Relaxed structures from a DFT study of C on O's site next to Si on Hf's site in HfZrO4 (Pc)

They can include metastable forms and reference structures, such as a clean host or a free molecule. Learned potentials proposed many of the starting structures, and made any amorphous part.

A periodic cell (CHf23O95SiZr24, charge -2), relaxed in DD-r2SCAN (20.5% exact exchange):
144
Lattice="-5.2573 -10.0683 5.0593 -5.2122 5.0342 -10.1186 5.2723 -5.0342 -10.1186" pbc="T T T"
Zr -0.107 -1.164 -17.711
O -1.377 -4.852 -16.413
O -1.472 0.139 -16.431
O -0.665 -2.182 -15.881
Hf -2.434 -1.182 -15.172
Hf -2.402 -6.229 -15.13
Hf 0.224 -3.815 -15.136
O -3.752 -5.181 -13.91
O -1.12 -4.839 -13.908
O -3.802 -0.202 -13.908
O -1.22 0.205 -13.918
O -4.519 -7.833 -13.482
O -1.88 -7.202 -13.351
O -4.504 -2.856 -13.362
O -1.864 -2.166 -13.374
O 0.767 -2.86 -13.349
Zr 2.532 -3.817 -12.652
Zr -0.083 -1.123 -12.676
Zr -5.331 -6.24 -12.62
Zr -0.133 -6.243 -12.629
Zr -2.727 -3.838 -12.633
Zr -2.744 1.177 -12.648
Zr -2.701 -9.001 -12.484
O -4.251 -10.03 -11.515
O -3.995 -5.191 -11.371
O 1.25 -5.201 -11.392
O -1.37 -4.852 -11.368
O 3.838 -4.895 -11.386
O -3.976 -0.185 -11.362
O -1.36 0.203 -11.375
C -1.513 -10.207 -11.147
O 1.924 -2.837 -10.878
O -3.324 2.206 -10.857
O -3.367 -7.804 -10.824
O -5.959 -7.233 -10.848
O -0.705 -7.248 -10.838
O -3.307 -2.838 -10.829
O -5.923 -2.176 -10.831
O -0.684 -2.181 -10.834
Si -2.011 -11.738 -10.31
Hf 0.118 -8.992 -10.108
Hf -5.045 -8.908 -10.078
Hf -2.425 -6.207 -10.102
Hf 2.789 -6.232 -10.119
Hf -5.047 -3.857 -10.111
Hf 0.195 -3.862 -10.135
Hf -2.396 -1.167 -10.126
Hf -5.023 1.17 -10.092
O -3.8 -5.187 -8.862
O 1.44 -5.212 -8.871
O -1.172 -4.829 -8.856
O 4.056 -4.843 -8.867
O -1.163 0.165 -8.854
O -3.889 -10.203 -8.814
O -6.419 -4.845 -8.849
O -3.771 -0.184 -8.842
O -6.407 0.179 -8.846
O -1.85 -12.198 -8.685
O -1.046 -9.694 -8.567
O 0.765 -7.852 -8.311
O -4.505 -7.842 -8.302
O -7.143 -7.203 -8.309
O -1.928 -7.163 -8.294
O 3.339 -7.215 -8.323
O 0.719 -2.868 -8.333
O -4.532 -2.849 -8.305
O -7.13 -2.158 -8.302
O -1.9 -2.175 -8.324
O -4.504 2.15 -8.291
Zr -0.134 -11.216 -7.575
Zr -2.756 -8.942 -7.61
Zr 2.473 -8.883 -7.581
Zr -5.37 -6.206 -7.581
Zr -0.152 -6.236 -7.596
Zr -2.756 -3.853 -7.59
Zr 2.478 -3.875 -7.582
Zr -8.001 -3.837 -7.588
Zr -5.37 -1.157 -7.552
Zr -0.14 -1.203 -7.587
Zr -2.707 1.188 -7.596
O -4.01 -10.254 -6.277
O 1.205 -10.25 -6.303
O -9.258 -5.2 -6.321
O -4.01 -5.208 -6.317
O 1.186 -5.229 -6.315
O -6.633 -4.822 -6.305
O -1.414 -4.848 -6.303
O -4.016 -0.093 -6.29
O -1.41 0.089 -6.32
O -1.422 -9.926 -6.213
O -0.796 -12.349 -5.923
O -3.32 -7.885 -5.756
O 1.911 -7.896 -5.765
O -5.932 -7.201 -5.792
O -0.707 -7.227 -5.763
O 1.902 -2.867 -5.762
O -8.583 -2.819 -5.819
O -3.345 -2.819 -5.802
O -5.937 -2.172 -5.76
O -0.707 -2.215 -5.773
O -3.237 2.351 -5.789
Hf -7.68 -6.191 -5.064
Hf -2.444 -6.213 -5.053
Hf -5.061 -3.866 -5.055
Hf 0.171 -3.883 -5.056
Hf 0.192 -13.93 -5.047
Hf -2.455 -11.252 -5.018
Hf -5.042 -8.862 -5.029
Hf 0.171 -8.904 -5.037
Hf -2.44 -1.19 -5.038
O -3.809 -10.266 -3.773
O -1.169 -9.907 -3.753
O -9.051 -5.247 -3.815
O -3.811 -5.198 -3.811
O -1.196 -4.861 -3.787
O -6.434 -4.828 -3.787
O -3.761 -0.146 -3.786
O -1.164 0.163 -3.782
O -7.128 -7.269 -3.376
O -1.92 -12.255 -3.254
O -4.519 -2.853 -3.279
O -1.908 -2.187 -3.253
O -4.516 -7.932 -3.229
O -1.909 -7.203 -3.242
O 0.693 -2.89 -3.245
Zr -2.769 -8.885 -2.513
Zr -5.442 -6.17 -2.506
Zr -0.146 -6.207 -2.518
Zr -2.778 -3.869 -2.507
Zr -0.15 -1.21 -2.492
O -3.972 -5.263 -1.263
O -3.998 -10.309 -1.247
O -1.397 -9.879 -1.23
O -1.377 -4.841 -1.243
O -5.981 -7.536 -0.87
O -3.311 -7.924 -0.677
O -3.366 -2.856 -0.746
O -0.72 -2.197 -0.693
Hf -2.428 -11.266 -0.001
Hf -5.001 -9.018 0.036
Hf -2.44 -6.209 0.005
O -3.806 -10.301 1.289
O -3.818 -5.231 1.261
O -4.544 -7.903 1.767

A periodic cell (CHf23O95SiZr24, charge +2), relaxed in r2SCAN:
144
Lattice="-5.2808 -10.1022 5.078 -5.2348 5.0511 -10.1561 5.2962 -5.0511 -10.1561" pbc="T T T"
Zr -0.085 -1.204 -17.753
O -1.344 -4.867 -16.494
O -1.333 0.201 -16.487
O -0.693 -2.226 -15.989
Hf -2.39 -6.218 -15.238
Hf 0.23 -3.857 -15.242
Hf -2.375 -1.172 -15.214
O -3.793 -5.247 -13.956
O -1.14 -4.845 -13.977
O -0.951 0.063 -13.98
O -3.722 -0.153 -13.95
O 0.798 -2.82 -13.483
O -4.532 -7.951 -13.385
O -1.889 -7.212 -13.444
O -4.533 -2.872 -13.407
O -1.906 -2.205 -13.403
Zr -2.732 -8.88 -12.693
Zr -5.39 -6.221 -12.708
Zr -0.103 -6.233 -12.714
Zr -2.762 -3.892 -12.674
Zr 2.5 -3.849 -12.673
Zr -0.157 -1.282 -12.588
Zr -2.745 1.201 -12.649
O -1.513 -10.085 -11.426
O -4.021 -5.249 -11.406
O 1.277 -5.226 -11.433
O -1.364 -4.893 -11.413
O 3.898 -4.838 -11.408
O -4.037 -0.188 -11.397
O -1.405 0.148 -11.404
O -3.949 -10.39 -11.278
O -3.323 -7.92 -10.885
O -0.723 -7.324 -10.938
O -5.959 -7.236 -10.887
O -3.34 -2.876 -10.858
O 1.914 -2.855 -10.86
O -5.984 -2.206 -10.864
O -3.324 2.191 -10.864
O -0.724 -2.233 -10.834
Si -2.44 -11.385 -10.71
Hf -5.071 -8.87 -10.202
Hf -2.425 -6.234 -10.159
Hf 2.859 -6.219 -10.158
Hf -5.084 1.179 -10.157
Hf 0.222 -8.915 -10.135
Hf -5.079 -3.888 -10.147
Hf 0.209 -3.91 -10.128
Hf -2.469 -1.193 -10.132
C -2.402 -10.868 -8.907
O -3.822 -5.282 -8.886
O 1.455 -5.255 -8.891
O -6.447 -4.896 -8.879
O -1.186 -4.87 -8.887
O 4.099 -4.881 -8.881
O -3.828 -0.202 -8.884
O -6.445 0.182 -8.883
O -1.185 0.179 -8.897
O -1.208 -9.977 -8.815
O -4.483 -8.065 -8.371
O -7.13 -7.28 -8.393
O -1.881 -7.216 -8.377
O 3.362 -7.22 -8.355
O -4.543 2.172 -8.369
O 0.7 -7.957 -8.339
O -4.559 -2.899 -8.341
O 0.708 -2.902 -8.329
O -7.195 -2.183 -8.347
O -1.929 -2.168 -8.317
O -2.014 -11.991 -8.087
Zr -2.746 1.165 -7.662
Zr 2.526 -8.899 -7.601
Zr -5.38 -6.281 -7.629
Zr -0.118 -6.22 -7.596
Zr -8.024 -3.884 -7.61
Zr -2.771 -3.881 -7.615
Zr 2.506 -3.868 -7.61
Zr -5.397 -1.187 -7.612
Zr -0.133 -1.196 -7.61
Zr -0.008 -11.311 -7.5
Zr -2.675 -8.878 -7.533
O -4.023 -10.283 -6.41
O 1.287 -10.261 -6.296
O -1.333 -9.91 -6.279
O -4.017 -5.255 -6.335
O -9.28 -5.246 -6.32
O 1.261 -5.235 -6.32
O -6.642 -4.887 -6.347
O -1.377 -4.852 -6.331
O -4.011 -0.124 -6.336
O -1.399 0.19 -6.342
O -3.304 2.338 -5.895
O -3.34 -7.908 -5.756
O 1.929 -7.882 -5.789
O -5.981 -7.279 -5.834
O -0.72 -7.25 -5.81
O -8.614 -2.835 -5.819
O -3.337 -2.845 -5.806
O 1.933 -2.843 -5.808
O -5.965 -2.196 -5.801
O -0.692 -2.172 -5.762
O -0.676 -12.305 -5.737
Hf -2.43 -11.283 -5.086
Hf -5.081 -8.95 -5.098
Hf 0.201 -8.9 -5.05
Hf -7.7 -6.226 -5.073
Hf -2.43 -6.209 -5.065
Hf -5.063 -3.879 -5.092
Hf 0.213 -3.861 -5.064
Hf -2.445 -1.167 -5.082
Hf 0.203 -14.001 -5.05
O -3.833 -10.304 -3.846
O -1.201 -9.901 -3.793
O -9.066 -5.234 -3.769
O -3.81 -5.232 -3.802
O -6.429 -4.856 -3.808
O -1.167 -4.859 -3.802
O -3.822 -0.156 -3.811
O -1.232 0.265 -3.803
O -1.934 -12.273 -3.272
O -4.586 -7.951 -3.276
O -7.186 -7.219 -3.285
O -1.937 -7.215 -3.258
O -4.547 -2.866 -3.288
O 0.717 -2.857 -3.251
O -1.932 -2.141 -3.262
Zr -2.794 -8.922 -2.553
Zr -5.39 -6.243 -2.56
Zr -0.154 -6.236 -2.515
Zr -2.778 -3.847 -2.533
Zr -0.157 -1.159 -2.549
O -4.053 -10.267 -1.269
O -1.428 -9.911 -1.25
O -4.096 -5.207 -1.25
O -1.44 -4.867 -1.25
O -3.442 -7.852 -0.746
O -6.168 -7.236 -0.71
O -3.375 -2.852 -0.698
O -0.731 -2.192 -0.739
Hf -2.48 -11.261 -0.005
Hf -5.132 -8.898 -0.026
Hf -2.471 -6.226 0.008
O -3.86 -10.276 1.257
O -3.84 -5.239 1.293
O -4.63 -7.939 1.811

A periodic cell (CHf23O95SiZr24, charge +1, net moment 1 μB), relaxed in r2SCAN:
144
Lattice="-5.2808 -10.1022 5.078 -5.2348 5.0511 -10.1561 5.2962 -5.0511 -10.1561" pbc="T T T"
Zr -0.072 -1.164 -17.759
O -1.393 -4.877 -16.453
O -1.416 0.163 -16.467
O -0.555 -2.203 -15.929
Hf -2.433 -6.263 -15.195
Hf -2.398 -1.176 -15.213
Hf 0.105 -3.931 -15.141
O -3.802 -5.222 -13.955
O -3.761 -0.188 -13.952
O -1.189 -4.887 -13.926
O -1.106 0.157 -13.945
O -4.508 -7.897 -13.463
O 0.799 -2.867 -13.471
O -1.905 -7.235 -13.384
O -4.53 -2.864 -13.415
O -1.864 -2.213 -13.427
Zr -0.136 -6.299 -12.651
Zr -5.385 -6.233 -12.726
Zr -2.773 -3.875 -12.663
Zr -0.132 -1.211 -12.652
Zr -2.735 1.192 -12.678
Zr -2.745 -8.976 -12.623
Zr 2.478 -3.961 -12.638
O -4.145 -10.124 -11.508
O -1.182 -9.76 -11.537
O -4.022 -5.24 -11.409
O 1.262 -5.245 -11.399
O -1.38 -4.855 -11.398
O 3.892 -4.877 -11.387
O -4.01 -0.191 -11.386
O -1.39 0.17 -11.395
O -5.959 -7.255 -10.906
O -3.339 -2.853 -10.861
O -5.983 -2.205 -10.875
O -0.699 -2.207 -10.865
O -3.322 2.193 -10.88
O -3.302 -7.896 -10.832
O -0.651 -7.197 -10.794
O 1.924 -2.869 -10.847
Hf 0.215 -8.965 -10.192
Hf -5.073 -8.906 -10.175
Hf -5.075 -3.878 -10.158
Hf -2.426 -6.217 -10.15
Hf 2.849 -6.246 -10.125
Hf 0.193 -3.892 -10.132
Hf -2.446 -1.175 -10.134
Hf -5.038 1.175 -10.119
Si -2.425 -11.25 -9.364
O -1.221 -10.113 -8.996
O -3.73 -10.359 -8.903
O 1.451 -5.263 -8.878
O -3.823 -5.241 -8.887
O -6.463 -4.868 -8.916
O -1.187 -4.864 -8.867
O 4.088 -4.855 -8.873
O -3.8 -0.191 -8.851
O -6.43 0.189 -8.858
O -1.173 0.188 -8.876
O -7.17 -7.231 -8.376
O -4.539 -7.963 -8.327
O 0.667 -7.988 -8.304
O -1.916 -7.219 -8.325
O 3.347 -7.229 -8.328
O -4.565 -2.871 -8.337
O 0.704 -2.908 -8.324
O -7.174 -2.16 -8.322
O -1.912 -2.175 -8.34
O -4.487 2.186 -8.3
O -1.967 -12.206 -8.086
Zr 2.499 -8.917 -7.607
Zr -5.399 -6.229 -7.635
Zr -0.117 -6.238 -7.608
Zr -8.033 -3.871 -7.648
Zr -2.772 -3.869 -7.618
Zr 2.502 -3.874 -7.608
Zr -5.377 -1.157 -7.577
Zr -0.132 -1.208 -7.614
Zr -2.679 1.244 -7.632
Zr -0.036 -11.314 -7.521
Zr -2.779 -8.826 -7.529
O -1.369 -9.902 -6.371
O -9.281 -5.229 -6.362
O -6.642 -4.839 -6.387
O -4.039 -10.267 -6.338
O 1.254 -10.275 -6.297
O -4.016 -5.228 -6.334
O 1.226 -5.245 -6.321
O -1.396 -4.846 -6.321
O -4.015 0.025 -6.29
O -1.385 0.142 -6.33
O -5.964 -7.249 -5.858
O -8.612 -2.84 -5.855
O -3.336 -7.894 -5.766
O 1.954 -7.899 -5.785
O -0.712 -7.235 -5.782
O 1.923 -2.863 -5.791
O -3.361 -2.794 -5.831
O -5.951 -2.154 -5.752
O -0.704 -2.191 -5.761
O -0.676 -12.282 -5.732
Hf 0.208 -13.991 -5.053
Hf -2.444 -11.277 -5.091
Hf -5.097 -8.911 -5.056
Hf 0.192 -8.903 -5.065
Hf -7.699 -6.204 -5.129
Hf -2.429 -6.195 -5.06
Hf -5.07 -3.862 -5.093
Hf 0.199 -3.874 -5.073
Hf -2.447 -1.164 -5.064
O -6.463 -4.865 -3.894
O -3.831 -10.293 -3.822
O -1.205 -9.898 -3.836
O -9.075 -5.248 -3.841
O -3.826 -5.222 -3.813
O -1.185 -4.857 -3.796
O -3.869 -0.229 -3.785
O -1.229 0.215 -3.787
O -7.127 -7.221 -3.394
O -1.95 -12.262 -3.263
O -4.553 -7.915 -3.266
O -1.928 -7.204 -3.252
O -4.556 -2.905 -3.254
O 0.701 -2.892 -3.245
O -1.937 -2.161 -3.249
Zr -2.795 -8.905 -2.553
Zr -5.436 -6.151 -2.583
Zr -0.143 -6.224 -2.516
Zr -2.763 -3.876 -2.518
Zr -0.15 -1.201 -2.521
O -4.027 -10.312 -1.274
O -1.413 -9.907 -1.274
O -3.986 -5.297 -1.249
O -1.386 -4.852 -1.23
O -6.184 -7.397 -0.838
O -3.425 -7.907 -0.692
C -7.618 -7.337 -0.662
O -3.358 -2.874 -0.707
O -0.709 -2.195 -0.688
Hf -2.45 -11.283 -0.03
Hf -5.074 -9.01 -0.006
Hf -2.45 -6.231 0.01
O -3.867 -10.312 1.242
O -3.844 -5.248 1.284
O -4.621 -7.942 1.784

A periodic cell (CHf23O95SiZr24, charge -2), relaxed in r2SCAN:
144
Lattice="-5.2808 -10.1022 5.078 -5.2348 5.0511 -10.1561 5.2962 -5.0511 -10.1561" pbc="T T T"
Zr -0.105 -1.169 -17.78
O -1.386 -4.868 -16.471
O -1.479 0.141 -16.489
O -0.666 -2.191 -15.937
Hf -2.41 -6.251 -15.188
Hf 0.226 -3.828 -15.195
Hf -2.444 -1.186 -15.231
O -3.763 -5.2 -13.962
O -1.119 -4.852 -13.959
O -3.813 -0.205 -13.96
O -1.22 0.209 -13.97
O -4.542 -7.863 -13.53
O -1.892 -7.223 -13.4
O -4.528 -2.868 -13.412
O 0.768 -2.87 -13.401
O -1.876 -2.171 -13.424
Zr -5.354 -6.259 -12.671
Zr -0.133 -6.265 -12.678
Zr -2.737 -3.85 -12.682
Zr 2.545 -3.829 -12.702
Zr -0.082 -1.125 -12.727
Zr -2.755 1.181 -12.698
Zr -2.707 -9.032 -12.53
O -4.268 -10.065 -11.553
O -4.015 -5.21 -11.411
O 1.251 -5.219 -11.43
O -1.379 -4.868 -11.407
O 3.851 -4.912 -11.425
O -3.996 -0.185 -11.401
O -1.369 0.205 -11.415
C -1.52 -10.241 -11.184
O -3.379 -7.831 -10.857
O -5.984 -7.259 -10.887
O -0.709 -7.279 -10.879
O -3.322 -2.845 -10.868
O 1.934 -2.844 -10.917
O -5.948 -2.186 -10.869
O -0.686 -2.191 -10.873
O -3.338 2.217 -10.897
Si -2.02 -11.779 -10.346
Hf 0.12 -9.025 -10.15
Hf 2.802 -6.254 -10.16
Hf -5.068 -3.871 -10.151
Hf 0.197 -3.876 -10.175
Hf -2.405 -1.171 -10.167
Hf -5.067 -8.937 -10.117
Hf -2.433 -6.229 -10.141
Hf -5.044 1.174 -10.133
O -3.899 -10.239 -8.851
O -3.812 -5.207 -8.895
O 1.452 -5.232 -8.903
O -6.443 -4.859 -8.882
O 4.081 -4.857 -8.899
O -1.172 -4.844 -8.888
O -3.784 -0.189 -8.875
O -6.431 0.182 -8.879
O -1.164 0.168 -8.887
O -1.862 -12.239 -8.712
O -1.047 -9.725 -8.601
O 3.351 -7.236 -8.354
O 0.718 -2.88 -8.364
O -1.912 -2.181 -8.356
O -4.529 -7.871 -8.332
O 0.765 -7.881 -8.343
O -7.177 -7.225 -8.341
O -1.94 -7.186 -8.325
O -4.556 -2.861 -8.336
O -7.166 -2.162 -8.334
O -4.528 2.154 -8.325
Zr -0.133 -11.255 -7.603
Zr -2.768 -8.972 -7.641
Zr 2.485 -8.913 -7.613
Zr -0.151 -6.257 -7.626
Zr -5.394 -6.226 -7.611
Zr -2.767 -3.866 -7.621
Zr 2.491 -3.888 -7.613
Zr -8.035 -3.85 -7.618
Zr -5.392 -1.161 -7.583
Zr -0.14 -1.207 -7.619
Zr -2.718 1.19 -7.627
O -4.031 -10.288 -6.298
O 1.208 -10.284 -6.324
O -9.303 -5.218 -6.34
O -4.03 -5.226 -6.337
O 1.189 -5.247 -6.335
O -1.423 -4.863 -6.323
O -6.665 -4.837 -6.324
O -4.037 -0.094 -6.31
O -1.419 0.089 -6.341
O -1.431 -9.959 -6.235
O -0.795 -12.39 -5.939
O -3.335 -7.909 -5.774
O 1.92 -7.919 -5.785
O -0.71 -7.254 -5.782
O -5.959 -7.227 -5.81
O 1.912 -2.874 -5.78
O -8.62 -2.826 -5.837
O -3.36 -2.826 -5.823
O -5.962 -2.181 -5.779
O -0.71 -2.225 -5.793
O -3.254 2.359 -5.812
Hf 0.194 -13.976 -5.066
Hf -5.063 -8.889 -5.05
Hf 0.173 -8.934 -5.059
Hf -7.714 -6.212 -5.085
Hf -2.453 -6.234 -5.074
Hf -5.082 -3.88 -5.077
Hf 0.173 -3.896 -5.078
Hf -2.45 -1.194 -5.059
Hf -2.466 -11.29 -5.039
O -3.822 -10.303 -3.787
O -1.17 -9.937 -3.768
O -9.085 -5.267 -3.826
O -3.824 -5.218 -3.825
O -1.196 -4.874 -3.801
O -6.458 -4.839 -3.799
O -3.773 -0.15 -3.798
O -1.164 0.165 -3.797
O -7.165 -7.289 -3.387
O -1.933 -12.293 -3.266
O -1.922 -7.224 -3.254
O -4.543 -2.866 -3.293
O 0.692 -2.902 -3.258
O -1.92 -2.192 -3.266
O -4.542 -7.961 -3.24
Zr -2.781 -8.914 -2.525
Zr -5.465 -6.189 -2.519
Zr -0.145 -6.228 -2.529
Zr -2.788 -3.882 -2.519
Zr -0.15 -1.213 -2.503
O -3.993 -5.281 -1.265
O -4.017 -10.346 -1.249
O -1.406 -9.911 -1.232
O -1.386 -4.857 -1.244
O -6.005 -7.561 -0.87
O -3.326 -7.948 -0.678
O -3.382 -2.863 -0.748
O -0.723 -2.207 -0.693
Hf -2.437 -11.304 -0.004
Hf -5.02 -9.05 0.035
Hf -2.45 -6.23 0.003
O -3.817 -10.339 1.295
O -3.831 -5.251 1.265
O -4.566 -7.932 1.774
